Relaxed structures from a DFT study of Mo at the coincidence interface of Ru(0001) with Ti-terminated TiN(111)

They can include metastable forms and reference structures, such as a clean host or a free molecule. Learned potentials proposed many of the starting structures, and made any amorphous part.

A periodic cell (MoN39Ru95Ti52), relaxed in r2SCAN with the first 42 atoms held:
187
Lattice="10.8172 0 0 -5.4086 9.368 0 5.4086 -3.1227 22.3658" pbc="T T T"
N 11.245 -1.65 18.346
N 12.058 1.209 18.323
N 4.123 1.935 18.346
N 9.988 3.342 18.346
N 8.332 -2.351 18.398
N 14.12 -0.964 18.357
N 6.186 -0.238 18.398
N 9.146 0.509 18.357
N 7.038 2.648 18.37
N 2.091 4.081 18.357
N 4.997 4.837 18.37
N 7.913 5.509 18.37
N 0.021 6.216 18.398
Ti 4.906 -1.505 19.528
Ti 7.875 -0.608 19.528
Ti 10.822 0.037 19.503
Ti 2.873 0.724 19.503
Ti 5.772 1.468 19.542
Ti 11.661 2.865 19.503
Ti 6.649 4.332 19.535
Ti 9.567 5.004 19.542
Ti 1.758 5.74 19.528
Ti 4.608 6.523 19.542
Ti 12.869 -2.195 19.551
Ti 8.705 2.208 19.551
Ti 3.782 3.613 19.551
Ru 5.323 3.512 21.736
Ru 8.022 3.593 21.736
Ru 6.603 5.89 21.736
Ru 10.685 -1.152 21.754
Ru 13.416 -1.059 21.762
Ru 3.972 1.2 21.754
Ru 6.758 1.179 21.762
Ru 9.415 1.167 21.762
Ru 12.058 1.209 21.77
Ru 2.526 3.518 21.762
Ru 10.7 3.578 21.754
Ru 3.865 5.813 21.762
Ru 9.325 6.002 21.762
Ru 8.022 -1.197 21.864
Ru 5.342 -1.083 21.864
Ru 1.175 5.907 21.864
Ru 5.275 0.408 1.53
Ru 7.974 0.438 1.533
Ru 3.95 2.764 1.549
Ru 6.636 2.768 1.519
Ru -0.085 5.109 1.532
Ru 2.61 5.132 1.528
Ru 5.296 5.125 1.52
Ru 8.008 5.107 1.523
Ru -1.46 7.429 1.532
Ru 1.239 7.457 1.504
Ru 3.933 7.485 1.533
Ru 2.588 0.402 1.583
Ru 10.68 0.448 1.588
Ru 1.265 2.784 1.583
Ru 9.356 2.783 1.55
Ru 6.636 7.454 1.55
Ru 6.638 -0.36 3.64
Ru 5.299 1.982 3.644
Ru 7.994 2 3.639
Ru -1.462 4.345 3.646
Ru 3.947 4.336 3.642
Ru 6.645 4.334 3.643
Ru -2.82 6.669 3.645
Ru -0.107 6.676 3.647
Ru 2.582 6.684 3.637
Ru 5.286 6.676 3.641
Ru 1.229 -0.363 3.666
Ru 3.949 -0.371 3.653
Ru 9.328 -0.348 3.664
Ru -0.122 2.008 3.666
Ru 2.602 1.989 3.669
Ru 1.251 4.351 3.653
Ru 2.59 0.422 5.791
Ru 5.296 0.429 5.82
Ru 7.984 0.449 5.814
Ru 10.691 0.441 5.796
Ru 1.243 2.784 5.789
Ru 3.96 2.772 5.811
Ru 6.648 2.781 5.817
Ru 9.338 2.794 5.811
Ru -0.117 5.125 5.821
Ru 2.599 5.119 5.817
Ru 5.294 5.111 5.819
Ru 7.987 5.118 5.819
Ru -1.476 7.449 5.82
Ru 3.932 7.449 5.815
Ru 6.627 7.444 5.814
Ru 1.238 7.462 5.822
Ru 3.932 -0.356 7.912
Ru 12.037 -0.363 7.883
Ru 6.642 -0.349 7.947
Mo 9.342 -0.348 7.943
Ru 2.604 1.978 7.878
Ru 5.315 1.988 7.932
Ru 8.012 2.029 7.935
Ru 10.701 2.035 7.882
Ru 1.245 4.338 7.91
Ru 3.947 4.311 7.93
Ru 9.341 4.364 7.934
Ru -0.126 6.687 7.944
Ru 2.574 6.662 7.945
Ru 5.279 6.656 7.939
Ru 7.964 6.684 7.935
Ru 6.643 4.334 7.961
Ru 2.538 0.389 9.97
Ru 10.677 0.507 9.981
Ru 1.301 2.767 9.965
Ru 5.275 0.363 10.067
Ru 7.991 0.462 10.095
Ru 3.963 2.668 10.066
Ru 6.682 2.781 10.096
Ru 9.425 2.855 10.076
Ru 2.591 5.085 10.075
Ru 5.268 5.073 10.095
Ru -0.05 5.151 10.07
Ru 7.966 5.157 10.094
Ru -1.499 7.472 10.077
Ru 1.237 7.467 10.073
Ru 3.881 7.49 10.09
Ru 6.529 7.495 10.076
Ti 5.019 -1.434 12.33
Ti 7.896 -0.749 12.34
Ti 10.829 -0.108 12.31
Ti 2.989 0.793 12.305
Ti 5.843 1.488 12.283
Ti 8.702 2.14 12.299
Ti 0.728 2.921 12.306
Ti 3.736 3.659 12.293
Ti 6.653 4.331 12.298
Ti 9.52 5.049 12.283
Ti 1.639 5.794 12.332
Ti 4.593 6.45 12.286
Ti 7.529 7.195 12.293
N 12.524 -0.47 13.436
N 10.381 1.642 13.439
N 2.464 2.442 13.435
N 9.565 -1.218 13.487
N 4.593 0.256 13.477
N 7.466 0.943 13.489
N 5.389 3.151 13.464
N 8.302 3.825 13.467
N 0.392 4.579 13.478
N 3.311 5.317 13.491
N 6.262 6.012 13.465
N -1.64 6.725 13.488
N 1.243 7.451 13.513
Ti 12.06 1.206 14.634
Ti 11.239 -1.678 14.673
Ti 3.33 -0.954 14.666
Ti 6.225 -0.237 14.683
Ti 9.146 0.484 14.671
Ti 4.151 1.938 14.671
Ti 7.051 2.638 14.678
Ti 9.973 3.361 14.672
Ti 2.072 4.092 14.666
Ti 4.987 4.828 14.678
Ti 7.916 5.522 14.677
Ti 0.002 6.243 14.683
Ti 2.91 6.982 14.686
N 12.903 -2.159 15.912
N 4.987 -1.439 15.937
N 7.894 -0.713 15.938
N 10.816 0.005 15.9
N 2.906 0.731 15.898
N 5.807 1.452 15.923
N 8.721 2.161 15.912
N 11.64 2.886 15.898
N 3.736 3.62 15.912
N 6.651 4.331 15.918
N 9.565 5.039 15.924
N 1.66 5.773 15.937
N 4.58 6.498 15.925
Ti 6.65 -1.914 17.2
Ti 9.564 -1.189 17.169
Ti 12.485 -0.471 17.152
Ti 4.564 0.247 17.168
Ti 7.471 0.969 17.164
Ti 10.392 1.678 17.152
Ti 2.482 2.418 17.153
Ti 5.386 3.138 17.158
Ti 8.315 3.831 17.157
Ti 0.412 4.567 17.17
Ti 3.329 5.3 17.163
Ti 6.25 6.022 17.158
Ti 9.152 6.721 17.163

A periodic cell (MoN39Ru95Ti52), relaxed in r2SCAN with the first 42 atoms held:
187
Lattice="10.8172 0 0 -5.4086 9.368 0 5.4086 -3.1227 22.3658" pbc="T T T"
N 11.245 -1.65 18.346
N 12.058 1.209 18.323
N 4.123 1.935 18.346
N 9.988 3.342 18.346
N 8.332 -2.351 18.398
N 14.12 -0.964 18.357
N 6.186 -0.238 18.398
N 9.146 0.509 18.357
N 7.038 2.648 18.37
N 2.091 4.081 18.357
N 4.997 4.837 18.37
N 7.913 5.509 18.37
N 0.021 6.216 18.398
Ti 4.906 -1.505 19.528
Ti 7.875 -0.608 19.528
Ti 10.822 0.037 19.503
Ti 2.873 0.724 19.503
Ti 5.772 1.468 19.542
Ti 11.661 2.865 19.503
Ti 6.649 4.332 19.535
Ti 9.567 5.004 19.542
Ti 1.758 5.74 19.528
Ti 4.608 6.523 19.542
Ti 12.869 -2.195 19.551
Ti 8.705 2.208 19.551
Ti 3.782 3.613 19.551
Ru 5.323 3.512 21.736
Ru 8.022 3.593 21.736
Ru 6.603 5.89 21.736
Ru 10.685 -1.152 21.754
Ru 13.416 -1.059 21.762
Ru 3.972 1.2 21.754
Ru 6.758 1.179 21.762
Ru 9.415 1.167 21.762
Ru 12.058 1.209 21.77
Ru 2.526 3.518 21.762
Ru 10.7 3.578 21.754
Ru 3.865 5.813 21.762
Ru 9.325 6.002 21.762
Ru 8.022 -1.197 21.864
Ru 5.342 -1.083 21.864
Ru 1.175 5.907 21.864
Ru 5.275 0.407 1.53
Ru 7.971 0.437 1.529
Ru 3.948 2.764 1.548
Ru 6.634 2.766 1.521
Ru 9.353 2.783 1.548
Ru -0.087 5.108 1.532
Ru 2.608 5.132 1.532
Ru 5.294 5.125 1.52
Ru 8.007 5.105 1.522
Ru -1.463 7.428 1.532
Ru 1.236 7.455 1.504
Ru 3.932 7.482 1.533
Ru 2.584 0.401 1.586
Ru 10.68 0.446 1.587
Ru 1.262 2.783 1.585
Ru 6.633 7.454 1.551
Ru 3.947 -0.378 3.645
Ru 6.635 -0.358 3.646
Ru 9.322 -0.353 3.647
Ru 5.297 1.98 3.643
Ru 7.986 1.994 3.642
Ru -1.466 4.342 3.646
Ru 3.943 4.335 3.644
Ru 6.641 4.33 3.642
Ru -2.819 6.669 3.64
Ru -0.112 6.672 3.647
Ru 2.582 6.682 3.646
Ru 5.272 6.676 3.642
Ru 1.223 -0.361 3.68
Ru -0.121 2.007 3.666
Ru 2.593 1.989 3.665
Ru 1.246 4.35 3.655
Ru 2.586 0.423 5.792
Ru 5.288 0.426 5.819
Ru 7.98 0.44 5.818
Ru 10.674 0.434 5.794
Ru 1.237 2.777 5.793
Ru 3.951 2.768 5.81
Ru 6.641 2.779 5.818
Ru 9.331 2.793 5.809
Ru -0.126 5.121 5.821
Ru 2.592 5.114 5.819
Ru 5.287 5.107 5.818
Ru 7.981 5.116 5.818
Ru -1.486 7.45 5.822
Ru 6.622 7.435 5.808
Ru 1.228 7.456 5.823
Ru 3.927 7.453 5.821
Ru 3.93 -0.361 7.923
Ru 9.314 -0.352 7.919
Mo 12.018 -0.358 7.908
Ru 6.638 -0.344 7.941
Ru 2.595 1.984 7.884
Ru 5.305 1.983 7.933
Ru 8.004 2.013 7.931
Ru 10.691 2.031 7.885
Ru 1.235 4.334 7.913
Ru 3.939 4.306 7.93
Ru 9.33 4.361 7.931
Ru 5.249 6.647 7.938
Ru -0.14 6.685 7.943
Ru 2.575 6.664 7.944
Ru 7.964 6.679 7.936
Ru 6.633 4.335 7.961
Ru 2.499 0.375 10
Ru 10.636 0.509 9.982
Ru 1.283 2.756 9.971
Ru 5.273 0.362 10.069
Ru 7.981 0.45 10.074
Ru 3.956 2.668 10.068
Ru 6.676 2.777 10.094
Ru 9.41 2.86 10.07
Ru -0.064 5.149 10.068
Ru 2.578 5.084 10.074
Ru 5.257 5.061 10.096
Ru 7.956 5.154 10.096
Ru -1.515 7.469 10.085
Ru 1.22 7.46 10.062
Ru 3.864 7.499 10.078
Ru 6.52 7.476 10.088
Ti 5.023 -1.43 12.332
Ti 7.899 -0.745 12.332
Ti 10.865 -0.106 12.304
Ti 3.005 0.799 12.309
Ti 5.849 1.488 12.284
Ti 8.699 2.138 12.292
Ti 0.736 2.92 12.31
Ti 3.743 3.66 12.294
Ti 6.657 4.333 12.299
Ti 9.525 5.049 12.286
Ti 1.645 5.799 12.327
Ti 4.6 6.457 12.287
Ti 7.535 7.196 12.299
N 12.537 -0.469 13.447
N 10.387 1.642 13.432
N 2.47 2.443 13.436
N 9.574 -1.213 13.477
N 4.599 0.256 13.484
N 7.473 0.944 13.49
N 5.394 3.152 13.466
N 8.308 3.823 13.465
N 0.396 4.582 13.476
N 3.316 5.32 13.488
N 6.267 6.013 13.466
N -1.634 6.727 13.49
N 1.249 7.455 13.511
Ti 12.067 1.209 14.638
Ti 11.243 -1.676 14.675
Ti 3.336 -0.953 14.67
Ti 6.232 -0.235 14.683
Ti 9.154 0.483 14.664
Ti 4.156 1.94 14.672
Ti 7.056 2.639 14.677
Ti 9.976 3.36 14.672
Ti 2.076 4.095 14.666
Ti 4.991 4.83 14.679
Ti 7.919 5.522 14.678
Ti 0.007 6.244 14.683
Ti 2.914 6.984 14.684
N 12.906 -2.159 15.914
N 4.992 -1.438 15.937
N 7.899 -0.712 15.936
N 10.819 0.006 15.899
N 2.91 0.732 15.901
N 5.812 1.452 15.924
N 8.725 2.161 15.91
N 11.643 2.887 15.898
N 3.739 3.622 15.912
N 6.653 4.33 15.918
N 9.569 5.04 15.923
N 1.664 5.775 15.936
N 4.583 6.501 15.924
Ti 6.651 -1.914 17.199
Ti 9.565 -1.189 17.168
Ti 12.486 -0.47 17.153
Ti 4.566 0.247 17.169
Ti 7.473 0.97 17.163
Ti 10.393 1.678 17.152
Ti 2.483 2.418 17.153
Ti 5.388 3.139 17.158
Ti 8.317 3.832 17.157
Ti 0.414 4.567 17.169
Ti 3.33 5.301 17.163
Ti 6.252 6.022 17.158
Ti 9.153 6.721 17.164

A periodic cell (MoN39Ru95Ti52), relaxed in r2SCAN with the first 42 atoms held:
187
Lattice="10.8172 0 0 -5.4086 9.368 0 5.4086 -3.1227 22.3658" pbc="T T T"
N 11.245 -1.65 18.346
N 12.058 1.209 18.323
N 4.123 1.935 18.346
N 9.988 3.342 18.346
N 8.332 -2.351 18.398
N 14.12 -0.964 18.357
N 6.186 -0.238 18.398
N 9.146 0.509 18.357
N 7.038 2.648 18.37
N 2.091 4.081 18.357
N 4.997 4.837 18.37
N 7.913 5.509 18.37
N 0.021 6.216 18.398
Ti 4.906 -1.505 19.528
Ti 7.875 -0.608 19.528
Ti 10.822 0.037 19.503
Ti 2.873 0.724 19.503
Ti 5.772 1.468 19.542
Ti 11.661 2.865 19.503
Ti 6.649 4.332 19.535
Ti 9.567 5.004 19.542
Ti 1.758 5.74 19.528
Ti 4.608 6.523 19.542
Ti 12.869 -2.195 19.551
Ti 8.705 2.208 19.551
Ti 3.782 3.613 19.551
Ru 5.323 3.512 21.736
Ru 8.022 3.593 21.736
Ru 6.603 5.89 21.736
Ru 10.685 -1.152 21.754
Ru 13.416 -1.059 21.762
Ru 3.972 1.2 21.754
Ru 6.758 1.179 21.762
Ru 9.415 1.167 21.762
Ru 12.058 1.209 21.77
Ru 2.526 3.518 21.762
Ru 10.7 3.578 21.754
Ru 3.865 5.813 21.762
Ru 9.325 6.002 21.762
Ru 8.022 -1.197 21.864
Ru 5.342 -1.083 21.864
Ru 1.175 5.907 21.864
Ru 5.279 0.407 1.532
Ru 7.976 0.437 1.532
Ru 3.952 2.763 1.548
Ru 6.64 2.766 1.521
Ru 9.359 2.782 1.549
Ru -0.081 5.107 1.531
Ru 2.614 5.132 1.529
Ru 5.299 5.125 1.521
Ru 8.011 5.106 1.521
Ru -1.457 7.427 1.529
Ru 1.242 7.455 1.503
Ru 3.936 7.482 1.531
Ru 6.639 7.453 1.548
Ru 2.59 0.401 1.583
Ru 10.685 0.447 1.585
Ru 1.268 2.783 1.584
Ru 3.954 -0.372 3.65
Ru 6.646 -0.358 3.644
Ru 9.335 -0.348 3.649
Ru 5.306 1.979 3.64
Ru 7.997 1.995 3.646
Ru -1.456 4.343 3.642
Ru 3.952 4.336 3.643
Ru 6.65 4.333 3.639
Ru -2.814 6.667 3.642
Ru -0.103 6.672 3.642
Ru 2.592 6.681 3.643
Ru 5.289 6.673 3.643
Ru 1.235 -0.361 3.669
Ru -0.113 2.004 3.667
Ru 2.608 1.987 3.67
Ru 1.257 4.349 3.653
Ru 2.6 0.42 5.788
Ru 5.305 0.433 5.812
Ru 7.998 0.439 5.819
Ru 10.699 0.443 5.787
Ru 1.254 2.78 5.793
Ru 3.97 2.769 5.812
Ru 6.652 2.778 5.81
Ru 9.355 2.792 5.8
Ru -0.109 5.12 5.817
Ru 2.608 5.116 5.82
Ru 5.302 5.106 5.818
Ru 7.996 5.116 5.812
Ru -1.468 7.445 5.811
Ru 1.248 7.45 5.807
Ru 3.938 7.446 5.807
Ru 6.641 7.438 5.806
Ru 3.946 -0.362 7.902
Ru 6.656 -0.357 7.934
Ru 12.041 -0.36 7.871
Ru 9.369 -0.349 7.901
Ru 2.622 1.974 7.88
Ru 5.329 1.981 7.933
Ru 8.027 2.017 7.939
Ru 10.713 2.021 7.885
Ru 1.257 4.337 7.913
Ru 3.96 4.307 7.934
Ru 9.35 4.36 7.928
Ru -0.116 6.682 7.932
Ru 2.596 6.671 7.949
Ru 5.281 6.659 7.925
Ru 7.976 6.68 7.931
Ru 6.653 4.334 7.952
Ru 2.564 0.38 9.961
Mo 8.026 0.489 10.003
Ru 10.713 0.511 9.975
Ru 1.311 2.762 9.965
Ru 5.289 0.353 10.081
Ru 3.984 2.659 10.071
Ru 6.687 2.782 10.103
Ru 9.462 2.874 10.075
Ru 2.602 5.103 10.076
Ru 5.28 5.083 10.1
Ru -0.037 5.154 10.069
Ru 7.975 5.15 10.091
Ru 1.236 7.433 10.065
Ru -1.478 7.463 10.066
Ru 3.885 7.492 10.073
Ru 6.537 7.496 10.065
Ti 5.014 -1.431 12.331
Ti 10.812 -0.098 12.307
Ti 2.979 0.797 12.303
Ti 5.842 1.492 12.29
Ti 8.691 2.145 12.31
Ti 0.721 2.918 12.306
Ti 3.729 3.658 12.292
Ti 6.649 4.334 12.306
Ti 9.516 5.053 12.283
Ti 1.632 5.792 12.335
Ti 4.591 6.449 12.291
Ti 7.522 7.196 12.287
Ti 7.883 -0.754 12.371
N 12.513 -0.469 13.433
N 10.373 1.644 13.444
N 2.458 2.443 13.436
N 9.557 -1.221 13.489
N 4.583 0.259 13.479
N 7.46 0.944 13.504
N 5.383 3.154 13.469
N 8.3 3.828 13.47
N 0.387 4.579 13.479
N 3.308 5.317 13.492
N 6.26 6.015 13.467
N -1.645 6.729 13.488
N 1.236 7.452 13.517
Ti 12.055 1.206 14.635
Ti 11.232 -1.676 14.672
Ti 3.323 -0.955 14.665
Ti 6.217 -0.235 14.691
Ti 9.14 0.484 14.678
Ti 4.144 1.939 14.671
Ti 7.047 2.638 14.681
Ti 9.969 3.363 14.674
Ti 2.068 4.092 14.667
Ti 4.981 4.829 14.681
Ti 7.912 5.526 14.678
Ti -0.001 6.245 14.684
Ti 2.903 6.979 14.692
N 12.9 -2.158 15.912
N 4.983 -1.438 15.938
N 7.891 -0.713 15.941
N 10.813 0.005 15.901
N 2.902 0.731 15.898
N 5.804 1.453 15.926
N 8.719 2.163 15.916
N 11.638 2.886 15.899
N 3.733 3.621 15.912
N 6.649 4.331 15.918
N 9.562 5.041 15.925
N 1.657 5.772 15.939
N 4.578 6.499 15.926
Ti 6.648 -1.914 17.202
Ti 9.564 -1.189 17.17
Ti 12.484 -0.47 17.152
Ti 4.561 0.247 17.169
Ti 7.469 0.97 17.166
Ti 10.391 1.678 17.153
Ti 2.48 2.418 17.153
Ti 5.384 3.139 17.159
Ti 8.313 3.832 17.158
Ti 0.411 4.568 17.169
Ti 3.328 5.301 17.164
Ti 6.25 6.022 17.158
Ti 9.15 6.722 17.163

A slab (MoN39Ru95Ti52, net moment 8.2 μB), relaxed in r2SCAN with the first 42 atoms held:
187
Lattice="10.8172 0 0 -5.4086 9.368 0 0 0 33.02" pbc="T T F"
N 9.146 0.509 12.517
N 1.241 1.209 12.483
N 4.123 1.935 12.506
N 7.038 2.648 12.53
N -0.829 3.342 12.506
N 2.091 4.081 12.517
N 4.997 4.837 12.53
N -2.904 5.509 12.53
N 5.836 7.718 12.506
N -2.106 8.404 12.517
N 0.021 6.216 12.559
N 2.923 7.017 12.559
N 0.777 9.129 12.559
Ti 0.005 0.037 13.664
Ti 2.873 0.724 13.664
Ti 5.772 1.468 13.702
Ti 8.705 2.208 13.712
Ti 0.844 2.865 13.664
Ti 3.782 3.613 13.712
Ti 6.649 4.331 13.696
Ti -1.25 5.003 13.702
Ti 1.758 5.74 13.688
Ti 4.608 6.523 13.702
Ti -3.357 7.173 13.712
Ti -0.503 7.863 13.688
Ti 2.466 8.76 13.688
Ru 1.241 1.209 15.93
Ru 3.972 1.2 15.915
Ru 6.758 1.179 15.923
Ru 9.415 1.167 15.922
Ru 2.525 3.518 15.922
Ru 5.323 3.512 15.897
Ru -0.117 3.578 15.915
Ru 8.022 3.593 15.897
Ru 3.865 5.813 15.923
Ru 6.602 5.89 15.897
Ru -1.492 6.002 15.923
Ru 5.276 8.216 15.915
Ru -2.811 8.309 15.922
Ru 1.175 5.907 16.024
Ru 2.613 8.171 16.024
Ru -0.067 8.285 16.024
Ti 10.809 0.005 6.503
Ti 2.908 0.729 6.503
Ti 5.818 1.448 6.503
Ti 8.728 2.169 6.502
Ti 0.822 2.892 6.503
Ti 3.737 3.613 6.502
Ti 6.649 4.332 6.5
Ti -1.256 5.054 6.503
Ti 1.656 5.774 6.507
Ti 4.568 6.492 6.502
Ti -3.335 7.213 6.502
Ti -0.422 7.934 6.507
Ti 2.487 8.654 6.507
N 4.569 0.247 7.622
N 7.478 0.968 7.622
N -0.425 1.689 7.617
N 2.49 2.412 7.617
N 5.4 3.132 7.618
N 8.313 3.849 7.618
N 0.409 4.572 7.622
N 3.322 5.296 7.622
N 6.236 6.013 7.618
N -1.669 6.731 7.622
N 1.241 7.454 7.625
N 4.152 8.175 7.622
N -3.75 8.894 7.617
Ti 9.142 0.491 8.828
Ti 1.241 1.209 8.821
Ti 4.154 1.928 8.83
Ti 7.062 2.649 8.828
Ti -0.838 3.372 8.829
Ti 2.078 4.093 8.828
Ti 4.987 4.816 8.828
Ti -2.917 5.53 8.828
Ti -0.003 6.252 8.837
Ti 2.905 6.977 8.837
Ti 5.816 7.695 8.829
Ti -2.088 8.41 8.828
Ti 0.822 9.133 8.837
N 10.809 0.006 10.069
N 2.907 0.728 10.069
N 5.812 1.45 10.081
N 8.722 2.166 10.074
N 0.824 2.892 10.069
N 3.738 3.619 10.074
N 6.649 4.332 10.078
N -1.254 5.047 10.081
N 1.66 5.777 10.089
N 4.573 6.498 10.081
N -3.329 7.209 10.074
N -0.421 7.93 10.089
N 2.484 8.656 10.089
Ti 4.563 0.242 11.334
Ti 7.467 0.97 11.333
Ti -0.428 1.681 11.323
Ti 2.484 2.418 11.323
Ti 5.387 3.137 11.325
Ti 8.314 3.835 11.325
Ti 0.416 4.57 11.335
Ti 3.329 5.304 11.332
Ti 6.246 6.022 11.325
Ti -1.666 6.72 11.333
Ti 4.151 8.183 11.334
Ti -3.742 8.895 11.323
Ti 1.241 7.454 11.361
Ru -0.111 2.001 18.047
Ru 2.599 1.982 18.048
Ru 6.647 4.332 18.032
Ru -4.182 9.013 18.048
Ru 5.325 1.984 18.053
Ru 8.019 2.009 18.053
Ru 1.228 4.332 18.076
Ru 3.949 4.306 18.054
Ru -1.476 4.362 18.053
Ru 2.587 6.647 18.111
Ru -2.844 6.682 18.053
Ru -0.135 6.691 18.111
Ru 5.274 6.651 18.053
Ru -1.461 9.025 18.075
Ru 1.264 9.026 18.11
Ru 3.948 9.007 18.075
Ru 1.238 1.209 20.172
Ru 3.949 1.213 20.163
Ru 6.659 1.223 20.175
Ru 9.356 1.21 20.161
Ru 2.589 3.546 20.161
Ru 5.302 3.548 20.164
Ru -0.121 3.554 20.163
Ru 7.998 3.558 20.164
Ru -1.484 5.896 20.175
Ru 1.231 5.888 20.197
Ru 3.949 5.875 20.175
Ru 6.641 5.888 20.164
Ru -2.821 8.238 20.161
Ru -0.114 8.244 20.197
Ru 2.599 8.23 20.196
Ru 5.295 8.227 20.163
Ru -0.122 1.996 22.324
Ru 2.597 1.994 22.324
Ru 5.293 1.99 22.331
Ru 8.003 1.991 22.332
Ru -1.467 4.333 22.331
Ru 1.236 4.322 22.329
Ru 3.939 4.328 22.332
Ru 6.645 4.333 22.325
Ru -2.824 6.679 22.332
Ru -0.12 6.673 22.335
Ru 2.591 6.672 22.335
Ru 5.292 6.675 22.332
Ru -4.174 9.008 22.324
Ru -1.477 9.022 22.329
Ru 1.238 9.021 22.335
Ru 3.95 9.021 22.329
Mo 1.237 1.21 24.503
Ru 3.951 1.205 24.476
Ru 6.645 1.214 24.472
Ru 9.339 1.203 24.476
Ru -0.117 3.562 24.476
Ru 2.588 3.563 24.475
Ru 5.293 3.552 24.47
Ru 7.997 3.552 24.469
Ru -1.472 5.891 24.472
Ru 1.236 5.889 24.469
Ru 3.945 5.891 24.472
Ru 6.645 5.893 24.469
Ru -2.81 8.23 24.475
Ru -0.119 8.238 24.468
Ru 2.592 8.237 24.469
Ru 5.284 8.229 24.476
Ru -0.122 1.994 26.527
Ru 2.596 1.995 26.527
Ru 5.304 1.988 26.517
Ru 7.989 1.987 26.517
Ru -1.469 4.342 26.517
Ru 1.235 4.337 26.519
Ru 3.944 4.342 26.517
Ru 6.646 4.332 26.518
Ru -2.811 6.668 26.517
Ru -0.116 6.677 26.511
Ru 2.589 6.673 26.511
Ru 5.287 6.667 26.517
Ru -4.17 9.008 26.527
Ru -1.462 9.015 26.519
Ru 1.24 9.016 26.511
Ru 3.937 9.012 26.519
